Relaxed structures from a DFT study of one In atom on free-standing graphene with a trivacancy

They can include metastable forms and reference structures, such as a clean host or a free molecule. Learned potentials proposed many of the starting structures, and made any amorphous part.

A slab (C69In), relaxed in r2SCAN+rVV10:
70
Lattice="14.7285 0 0 -7.3642 12.7552 0 0 0 14" pbc="T T F"
C 7.362 1.552 6.05
C 3.637 2.169 6.05
C 6.129 2.258 6.044
C 8.592 2.259 6.045
C -1.231 3.625 6.046
C 1.229 3.624 6.038
C 3.666 3.628 6.03
C 11.058 3.631 6.036
C 6.136 3.686 6.032
C 8.589 3.687 6.034
C -0.002 4.334 6.033
C -2.457 4.354 6.017
C 2.451 4.352 6.009
C 4.898 4.38 6.024
C 7.362 4.413 6.027
C 9.824 4.382 6.028
C -2.466 5.786 6.003
C -0.001 5.762 6.007
C 2.464 5.784 5.998
C 4.921 5.831 6.011
C 9.806 5.831 6.015
C 7.363 5.86 6.016
C -3.693 6.525 6.008
C -1.228 6.478 6.002
C 1.225 6.478 5.999
C 3.689 6.524 6.003
C 6.149 6.59 6.01
C 8.575 6.591 6.012
C -1.224 7.899 6.008
C 1.225 7.899 6.006
C -3.696 7.958 6.014
C 3.694 7.957 6.01
C 6.165 8.063 6.006
C 8.563 8.062 6.007
C -2.449 8.618 6.018
C -0.001 8.609 6.015
C 2.446 8.617 6.015
C -4.922 8.72 6.018
C 4.918 8.719 6.016
C 7.363 8.876 6
C -2.429 10.033 6.037
C 0 10.036 6.034
C 2.43 10.033 6.034
C 4.899 10.149 6.034
C -4.897 10.152 6.035
C 7.366 10.495 5.991
C -3.625 10.739 6.048
C -1.213 10.748 6.045
C 1.211 10.748 6.043
C 3.624 10.74 6.046
C -5.976 11.109 6.026
C 5.981 11.094 6.029
C 4.902 0.114 6.066
C 7.362 0.126 6.055
C 9.82 0.116 6.065
C 2.384 1.387 6.085
C 12.339 1.395 6.089
C 4.897 1.528 6.052
C 9.828 1.528 6.053
C -1.2 2.19 6.149
C 1.195 2.188 6.145
C 11.085 2.172 6.054
C -3.68 12.14 6.07
C 3.677 12.143 6.069
C -1.226 12.166 6.057
C 1.223 12.168 6.056
C -4.991 12.659 6.066
C 4.978 12.67 6.07
C -0.002 1.495 6.329
In 7.369 12.674 8.009

A slab (C69In, net moment 1 μB), relaxed in r2SCAN+rVV10:
70
Lattice="14.7285 0 0 -7.3642 12.7552 0 0 0 14" pbc="T T F"
C 7.357 5.806 6.44
C 8.595 6.508 6.42
C 8.623 7.923 6.386
C -4.877 8.629 6.414
C 7.422 8.646 6.397
C -4.85 10.055 6.448
C 6.108 3.665 6.531
C 4.874 4.361 6.532
C 7.338 4.385 6.505
C 4.902 5.795 6.509
C 9.817 5.811 6.488
C -3.678 6.518 6.503
C 6.137 6.52 6.45
C -3.656 7.93 6.462
C 6.165 7.954 6.456
C -2.419 8.625 6.522
C -2.405 10.039 6.538
C 7.457 10.088 6.452
C -3.61 10.725 6.503
C -5.995 10.81 6.466
C 4.893 0.112 6.596
C 4.864 1.521 6.589
C 3.61 2.182 6.615
C 6.099 2.25 6.582
C 3.64 3.63 6.595
C 8.563 3.687 6.591
C 2.436 4.372 6.631
C 9.797 4.403 6.593
C -2.455 5.821 6.606
C 2.46 5.797 6.607
C -1.212 6.518 6.616
C 1.243 6.52 6.634
C 3.688 6.514 6.566
C -1.195 7.93 6.585
C 3.709 7.942 6.617
C 0.033 8.644 6.645
C 4.937 8.661 6.584
C 6.225 10.719 6.624
C -1.188 10.761 6.622
C -3.692 12.132 6.561
C -1.229 12.173 6.634
C -4.946 12.736 6.6
C 7.351 0.139 6.698
C 2.353 1.418 6.698
C 7.331 1.556 6.657
C 8.554 2.276 6.705
C 0.011 5.814 6.666
C 1.26 7.944 6.653
C 2.492 8.662 6.692
C 0.039 10.064 6.686
C 4.972 10.088 6.741
C 1.208 3.669 6.758
C 11.012 3.718 6.754
C -2.481 4.424 6.754
C -0.009 4.397 6.777
C 2.507 10.089 6.823
C 1.255 10.781 6.796
C 1.218 12.197 6.811
C 9.774 1.585 6.894
C 1.165 2.243 6.894
C -1.258 3.732 6.906
C 9.788 0.167 6.97
C 10.985 2.322 6.963
C 3.728 10.808 6.968
C -0.053 1.681 7.232
C -1.275 2.36 7.213
C 3.654 12.242 7.214
C 12.165 1.647 7.318
In 6.761 12.486 7.475
C 12.103 0.284 7.614

A slab (C69In, net moment 1 μB), relaxed in r2SCAN+rVV10:
70
Lattice="14.7285 0 0 -7.3642 12.7552 0 0 0 14" pbc="T T F"
C 7.367 9.904 6.816
C 6.17 10.637 6.777
C 8.564 10.636 6.788
C -4.926 10.038 6.932
C 4.932 10.039 6.915
In 7.37 12.431 6.853
C 6.128 7.875 7.034
C 8.605 7.875 7.045
C 7.367 8.523 6.968
C -4.909 8.615 7.024
C 4.914 8.614 7.006
C 2.475 10.075 7.048
C -3.697 10.77 7.006
C 3.702 10.77 6.989
C -3.703 12.2 7.045
C 3.708 12.2 7.034
C 4.906 0.147 7.099
C 7.367 0.142 7.117
C 9.828 0.148 7.092
C 2.506 0.211 7.062
C 12.227 0.211 7.054
C 2.459 1.587 7.129
C 4.908 1.56 7.147
C 9.826 1.56 7.146
C 12.275 1.587 7.127
C 0.003 1.691 7.122
C 6.133 6.475 7.13
C 8.6 6.476 7.139
C -3.682 7.932 7.105
C 3.687 7.932 7.085
C -1.228 7.958 7.141
C 1.233 7.958 7.131
C -2.46 8.655 7.099
C 0.002 8.662 7.121
C 2.465 8.655 7.082
C -2.471 10.075 7.063
C 0.002 10.079 7.095
C -1.23 10.781 7.086
C 1.235 10.781 7.078
C -1.228 12.193 7.098
C 1.233 12.193 7.092
C 7.367 1.557 7.156
C -1.216 2.335 7.163
C 1.221 2.335 7.163
C 3.689 2.283 7.164
C 6.14 2.262 7.174
C 8.594 2.262 7.174
C 11.044 2.283 7.165
C -1.227 3.738 7.217
C 1.233 3.738 7.213
C 3.684 3.697 7.197
C 6.138 3.671 7.194
C 8.595 3.671 7.199
C 11.05 3.697 7.205
C -2.459 4.424 7.218
C 0.003 4.437 7.223
C 2.464 4.424 7.209
C 4.909 4.384 7.196
C 7.367 4.371 7.195
C 9.825 4.384 7.205
C -2.454 5.83 7.203
C 0.003 5.849 7.207
C 2.459 5.83 7.189
C 4.905 5.792 7.168
C 7.367 5.78 7.162
C 9.829 5.792 7.182
C -3.683 6.519 7.17
C -1.226 6.545 7.188
C 1.232 6.545 7.179
C 3.687 6.519 7.152

A slab (C69In, net moment 1 μB), relaxed in r2SCAN+rVV10:
70
Lattice="14.7285 0 0 -7.3642 12.7552 0 0 0 14" pbc="T T F"
C 6.139 10.607 6.462
C 7.363 9.903 6.642
C 8.545 10.674 6.691
C 4.92 10.036 6.833
C 7.36 8.531 6.906
In 7.072 12.428 6.944
C 6.121 7.876 6.997
C 4.903 8.613 6.976
C -4.961 10.059 6.99
C 3.679 7.932 7.127
C 8.591 7.883 7.068
C -4.93 8.63 7.082
C 2.475 10.08 7.149
C -3.717 10.774 7.129
C 3.71 10.78 7.087
C 4.902 0.147 7.24
C 4.896 5.794 7.231
C 7.358 5.784 7.228
C 3.678 6.519 7.224
C 6.124 6.481 7.159
C 8.589 6.482 7.211
C -3.7 7.942 7.206
C 1.225 7.961 7.241
C -2.476 8.658 7.22
C 2.459 8.658 7.154
C -2.487 10.08 7.19
C -0.004 10.082 7.234
C -1.24 10.784 7.228
C 1.233 10.783 7.226
C -3.707 12.2 7.199
C -1.232 12.194 7.242
C 7.367 0.143 7.273
C 9.836 0.142 7.324
C 2.502 0.203 7.252
C 2.441 1.575 7.273
C 4.899 1.56 7.275
C 7.362 1.557 7.315
C -0.013 1.679 7.291
C 1.202 2.322 7.323
C 3.678 2.278 7.281
C 6.133 2.263 7.304
C 3.674 3.693 7.304
C 6.13 3.672 7.301
C 2.451 4.42 7.336
C 4.899 4.384 7.287
C 7.36 4.374 7.303
C 2.449 5.828 7.301
C 9.816 5.798 7.308
C -3.696 6.527 7.302
C 1.221 6.545 7.307
C -1.241 7.961 7.279
C -0.007 8.665 7.25
C 1.237 12.195 7.264
C 3.729 12.201 7.31
C 9.821 1.556 7.385
C -1.228 2.33 7.446
C 8.589 2.26 7.361
C 11.041 2.279 7.42
C 1.22 3.731 7.381
C 8.588 3.674 7.353
C 11.041 3.698 7.425
C -2.47 4.426 7.447
C -0.007 4.436 7.422
C 9.815 4.389 7.373
C -2.467 5.836 7.378
C -0.007 5.85 7.373
C -1.238 6.549 7.351
C 12.28 0.173 7.538
C 12.262 1.573 7.464
C -1.237 3.736 7.474

A slab (C69), relaxed in r2SCAN+rVV10:
69
Lattice="14.7285 0 0 -7.3642 12.7552 0 0 0 14" pbc="T T F"
C 4.911 0.119 7.004
C 7.367 0.128 7.007
C 9.823 0.119 7.004
C 2.406 1.381 6.998
C 12.328 1.38 6.997
C 4.906 1.529 7.003
C 9.828 1.529 7.002
C 0.003 1.608 6.992
C 7.367 1.554 7.005
C -1.223 2.195 6.994
C 1.228 2.195 6.995
C 3.65 2.173 7
C 11.084 2.172 6.998
C 6.138 2.262 7.004
C 8.596 2.262 7.002
C -1.233 3.636 6.995
C 1.238 3.637 6.997
C 3.675 3.631 7
C 11.059 3.631 6.997
C 6.142 3.687 7.001
C 8.591 3.687 7
C 0.002 4.337 6.997
C -2.458 4.361 6.996
C 2.463 4.361 6.999
C 4.905 4.383 7
C 7.367 4.415 7
C 9.828 4.384 6.997
C -2.465 5.789 6.998
C 0.003 5.766 7
C 2.47 5.789 7.001
C 4.925 5.832 7
C 9.809 5.832 6.997
C 7.367 5.86 6.998
C -3.691 6.528 6.998
C -1.224 6.481 7.001
C 1.229 6.481 7.002
C 3.696 6.528 7.001
C 6.154 6.591 6.999
C 8.58 6.591 6.997
C -1.223 7.902 7.003
C 1.228 7.902 7.005
C -3.695 7.959 6.999
C 3.7 7.959 7.002
C 6.168 8.062 6.999
C 8.565 8.061 6.997
C -2.447 8.62 7.002
C 0.003 8.612 7.006
C 2.452 8.62 7.005
C -4.92 8.72 6.998
C 4.925 8.72 7.001
C 7.367 8.874 6.998
C -2.429 10.035 7.004
C 0.003 10.039 7.008
C 2.434 10.035 7.006
C -4.902 10.152 6.999
C 4.907 10.152 7.001
C 7.367 10.493 6.998
C -3.623 10.742 7.002
C 3.628 10.742 7.003
C -1.209 10.752 7.007
C 1.215 10.752 7.008
C -5.984 11.09 6.998
C 5.989 11.091 6.998
C -3.672 12.145 7.002
C 3.677 12.145 7.002
C -1.22 12.169 7.007
C 1.225 12.169 7.007
C -4.97 12.674 7
C 4.976 12.673 6.999
